Relaxed surfaces of FeGa (P6/mmm)

Miller indices refer to the conventional cell with roughly a = 5.0 Å, c = 4.2 Å. A slab's termination, or an adsorbate's site, needn't be the most stable one. Unless it was free, the lattice is the bulk crystal's, which may come from another functional.

A (0001) slab (12 Fe and 12 Ga atoms, net moment 1.6 μB), relaxed in r2SCAN with the first 12 atoms held:
24
Lattice="4.987 0 0 -2.4935 4.3188 0 0 0 28.7008" pbc="T T F"
Ga 2.493 1.44 11.23
Ga 0 2.879 11.23
Ga 0 0 13.31
Fe 2.493 0 13.31
Fe -1.247 2.159 13.31
Fe 1.247 2.159 13.31
Ga 2.493 1.44 15.39
Ga 0 2.879 15.39
Ga 0 0 17.471
Fe 2.493 0 17.471
Fe -1.247 2.159 17.471
Fe 1.247 2.159 17.471
Ga 2.493 1.44 7.07
Ga 0 2.879 7.07
Ga 0 0 9.129
Fe 2.493 0 9.158
Fe -1.247 2.159 9.158
Fe 1.247 2.159 9.158
Ga 2.493 1.44 19.539
Ga 0 2.879 19.539
Fe 2.493 0 21.645
Fe -1.247 2.159 21.645
Fe 1.247 2.159 21.645
Ga 0 0 22.075

A (10-10) slab (18 Fe and 18 Ga atoms), relaxed in r2SCAN with the first 12 atoms held:
36
Lattice="4.987 0 0 0 8.3205 0 0 0 25.6569" pbc="T T F"
Ga 0 2.08 11.389
Ga 0 6.24 11.389
Fe 1.247 0 12.109
Fe 3.74 0 12.109
Fe 1.247 4.16 12.109
Fe 3.74 4.16 12.109
Ga 2.493 2.08 12.828
Ga 2.493 6.24 12.828
Ga 0 0 14.268
Fe 2.493 0 14.268
Ga 0 4.16 14.268
Fe 2.493 4.16 14.268
Ga 2.493 2.08 7.318
Ga 2.493 6.24 7.318
Fe 1.263 0 7.807
Fe 3.723 0 7.807
Fe 1.263 4.16 7.807
Fe 3.723 4.16 7.807
Ga 0 2.08 8.43
Ga 0 6.24 8.43
Fe 0 0 9.915
Fe 0 4.16 9.915
Ga 2.493 0 9.978
Ga 2.493 4.16 9.978
Ga 2.493 2.08 15.728
Ga 2.493 6.24 15.728
Fe 1.234 0 16.411
Fe 3.753 0 16.411
Fe 1.234 4.16 16.411
Fe 3.753 4.16 16.411
Ga 0 2.08 17.121
Ga 0 6.24 17.121
Fe 0 0 18.463
Ga 2.493 0 18.544
Fe 0 4.16 18.463
Ga 2.493 4.16 18.544

A (20-21) slab (18 Fe and 18 Ga atoms), relaxed in r2SCAN:
36
Lattice="4.987 0 0 2.4935 9.3746 0 0 0 24.3619" pbc="T T F"
Ga 2.493 6.057 7.12
Fe 2.493 3.664 7.421
Fe 3.719 8.295 7.44
Fe 6.255 8.295 7.44
Ga 4.987 3.997 7.457
Ga 2.493 1.071 7.765
Ga 4.987 0.519 8.96
Fe 1.247 2.7 9.252
Fe 3.74 2.7 9.252
Fe 2.493 7.364 9.319
Ga 4.987 7.298 9.354
Ga 2.493 4.848 9.703
Ga 4.987 4.217 10.902
Ga 2.493 1.691 11.156
Fe 4.987 1.729 11.175
Fe 3.735 6.374 11.275
Fe 6.239 6.374 11.275
Ga 2.493 8.569 11.538
Ga 4.987 7.903 12.824
Fe 1.252 0.724 13.087
Fe 3.735 0.724 13.087
Ga 2.493 5.407 13.206
Fe 4.987 5.37 13.187
Ga 4.987 2.881 13.459
Ga 2.493 2.25 14.659
Fe 4.987 9.109 15.044
Ga 2.493 9.174 15.008
Fe 1.247 4.398 15.11
Fe 3.74 4.398 15.11
Ga 4.987 6.579 15.403
Ga 2.493 6.027 16.597
Ga 4.987 3.099 16.904
Fe 2.493 3.434 16.941
Fe 3.761 8.178 16.922
Fe 6.213 8.178 16.922
Ga 2.493 1.041 17.243

A (10-11) slab (24 Fe and 24 Ga atoms), relaxed in r2SCAN:
48
Lattice="4.987 0 0 0 11.9933 0 0 0 26.1249" pbc="T T F"
Fe 1.253 1.233 7.19
Fe 3.734 1.233 7.19
Ga 2.493 3.209 8.103
Ga 0 8.835 8.382
Ga 2.493 11.445 8.406
Fe 2.493 5.74 8.57
Ga 0 5.942 8.564
Fe 0 11.703 8.556
Ga 0 2.256 9.071
Ga 2.493 8.106 9.167
Fe 1.248 4.28 10.022
Fe 3.739 4.28 10.022
Fe 1.239 10.109 10.075
Fe 3.748 10.109 10.075
Ga 0 0.153 11.003
Ga 2.493 6.151 11.155
Fe 0 2.7 11.517
Ga 2.493 2.677 11.477
Fe 2.493 8.631 11.64
Ga 0 8.644 11.668
Ga 2.493 11.14 11.993
Ga 0 5.173 12.079
Fe 1.253 1.117 12.973
Fe 3.734 1.117 12.973
Fe 1.253 7.093 13.152
Fe 3.734 7.093 13.152
Ga 0 3.036 14.046
Ga 2.493 9.063 14.132
Ga 0 11.559 14.457
Fe 2.493 11.572 14.484
Fe 0 5.509 14.608
Ga 2.493 5.533 14.647
Ga 2.493 2.058 14.969
Ga 0 8.057 15.122
Fe 1.239 10.093 16.05
Fe 3.748 10.093 16.05
Fe 1.248 3.929 16.103
Fe 3.739 3.929 16.103
Ga 2.493 0.103 16.957
Ga 0 5.953 17.054
Ga 0 2.268 17.561
Fe 2.493 2.469 17.554
Fe 0 8.499 17.568
Ga 2.493 8.758 17.719
Ga 0 11.367 17.742
Ga 2.493 5 18.021
Fe 1.253 6.976 18.935
Fe 3.734 6.976 18.935

A (0001) slab with O added as an adsorbate (36 Fe, 36 Ga and 1 O atoms, net moment 4.4 μB), relaxed in r2SCAN with the first 36 atoms held:
73
Lattice="0 8.6377 0 -7.4804 4.3188 0 0 0 28.7008" pbc="T T F"
Ga -2.493 1.44 5.82
Ga -4.987 2.879 5.82
Ga 0 2.879 5.82
Ga -4.987 5.758 5.82
Ga 0 5.758 5.82
Ga -2.493 7.198 5.82
Ga 0 0 7.879
Fe -3.74 2.159 7.908
Fe -1.247 2.159 7.908
Fe -4.987 4.319 7.908
Ga -2.493 4.319 7.879
Fe 0 4.319 7.908
Fe -6.234 6.478 7.908
Fe -3.74 6.478 7.908
Fe -1.247 6.478 7.908
Ga -4.987 8.638 7.879
Fe -2.493 8.638 7.908
Fe -6.234 10.797 7.908
Ga -2.493 1.44 9.98
Ga -4.987 2.879 9.98
Ga 0 2.879 9.98
Ga -4.987 5.758 9.98
Ga 0 5.758 9.98
Ga -2.493 7.198 9.98
Ga 0 0 12.06
Fe -3.74 2.159 12.06
Fe -1.247 2.159 12.06
Fe -4.987 4.319 12.06
Ga -2.493 4.319 12.06
Fe 0 4.319 12.06
Fe -6.234 6.478 12.06
Fe -3.74 6.478 12.06
Fe -1.247 6.478 12.06
Ga -4.987 8.638 12.06
Fe -2.493 8.638 12.06
Fe -6.234 10.797 12.06
Ga -2.493 1.44 14.145
Ga -4.988 2.88 14.14
Ga -4.987 5.758 14.145
Ga 0 5.758 14.145
Ga -7.479 7.199 14.14
Ga -2.493 7.197 14.14
Ga 0 0 16.224
Fe -3.739 2.159 16.224
Fe -1.248 2.159 16.224
Fe -4.984 4.314 16.227
Ga -2.493 4.319 16.224
Fe -0.003 4.314 16.227
Fe -6.239 6.478 16.227
Fe -3.737 6.483 16.227
Fe -1.25 6.483 16.227
Ga -4.987 8.637 16.224
Fe -2.493 8.639 16.224
Fe -6.228 10.797 16.227
Ga -2.493 1.44 18.315
Ga -4.929 2.846 18.32
Ga -0.058 2.846 18.32
Ga -4.987 5.758 18.264
Ga 0 5.758 18.264
Ga -2.493 7.265 18.32
Fe -4.99 4.335 20.349
Fe -6.218 6.473 20.349
Fe -3.752 6.467 20.349
Fe -1.235 6.467 20.349
Fe -7.477 8.654 20.349
Fe -6.249 10.792 20.349
Fe -3.742 2.16 20.482
Fe -1.245 2.16 20.482
Ga -7.438 4.294 20.454
Ga -2.493 4.368 20.454
Ga -5.03 8.613 20.454
Fe -2.493 8.636 20.482
O -2.493 1.44 21.688

A (0001) slab (36 Fe and 36 Ga atoms, net moment 4.5 μB), relaxed in r2SCAN with the first 36 atoms held:
72
Lattice="0 8.6377 0 -7.4804 4.3188 0 0 0 28.7008" pbc="T T F"
Ga -2.493 1.44 5.82
Ga -4.987 2.879 5.82
Ga 0 2.879 5.82
Ga -4.987 5.758 5.82
Ga 0 5.758 5.82
Ga -2.493 7.198 5.82
Ga 0 0 7.879
Fe -3.74 2.159 7.908
Fe -1.247 2.159 7.908
Fe -4.987 4.319 7.908
Ga -2.493 4.319 7.879
Fe 0 4.319 7.908
Fe -6.234 6.478 7.908
Fe -3.74 6.478 7.908
Fe -1.247 6.478 7.908
Ga -4.987 8.638 7.879
Fe -2.493 8.638 7.908
Fe -6.234 10.797 7.908
Ga -2.493 1.44 9.98
Ga -4.987 2.879 9.98
Ga 0 2.879 9.98
Ga -4.987 5.758 9.98
Ga 0 5.758 9.98
Ga -2.493 7.198 9.98
Ga 0 0 12.06
Fe -3.74 2.159 12.06
Fe -1.247 2.159 12.06
Fe -4.987 4.319 12.06
Ga -2.493 4.319 12.06
Fe 0 4.319 12.06
Fe -6.234 6.478 12.06
Fe -3.74 6.478 12.06
Fe -1.247 6.478 12.06
Ga -4.987 8.638 12.06
Fe -2.493 8.638 12.06
Fe -6.234 10.797 12.06
Ga -2.493 1.44 14.147
Ga -4.987 2.879 14.142
Ga 0 2.879 14.142
Ga -4.987 5.758 14.147
Ga 0 5.758 14.147
Ga -2.493 7.198 14.142
Ga 0 0 16.245
Fe -3.743 2.161 16.226
Fe -1.244 2.161 16.226
Fe -4.987 4.316 16.227
Ga -2.493 4.319 16.245
Fe 0 4.316 16.227
Fe -6.236 6.48 16.227
Fe -3.738 6.48 16.227
Fe -1.249 6.48 16.227
Ga -4.987 8.638 16.245
Fe -2.493 8.634 16.226
Fe -6.231 10.799 16.227
Ga -2.493 1.44 18.278
Ga -4.987 2.879 18.32
Ga 0 2.879 18.32
Ga -4.987 5.758 18.279
Ga 0 5.758 18.279
Ga -2.493 7.198 18.32
Fe -3.718 2.146 20.4
Fe -1.269 2.146 20.4
Fe -4.987 4.344 20.403
Fe 0 4.344 20.403
Fe -6.212 6.465 20.403
Fe -3.762 6.466 20.403
Fe -1.225 6.466 20.403
Fe -2.493 8.664 20.4
Fe -6.255 10.784 20.403
Ga -0.001 0 20.789
Ga -2.493 4.318 20.789
Ga -4.986 8.638 20.789
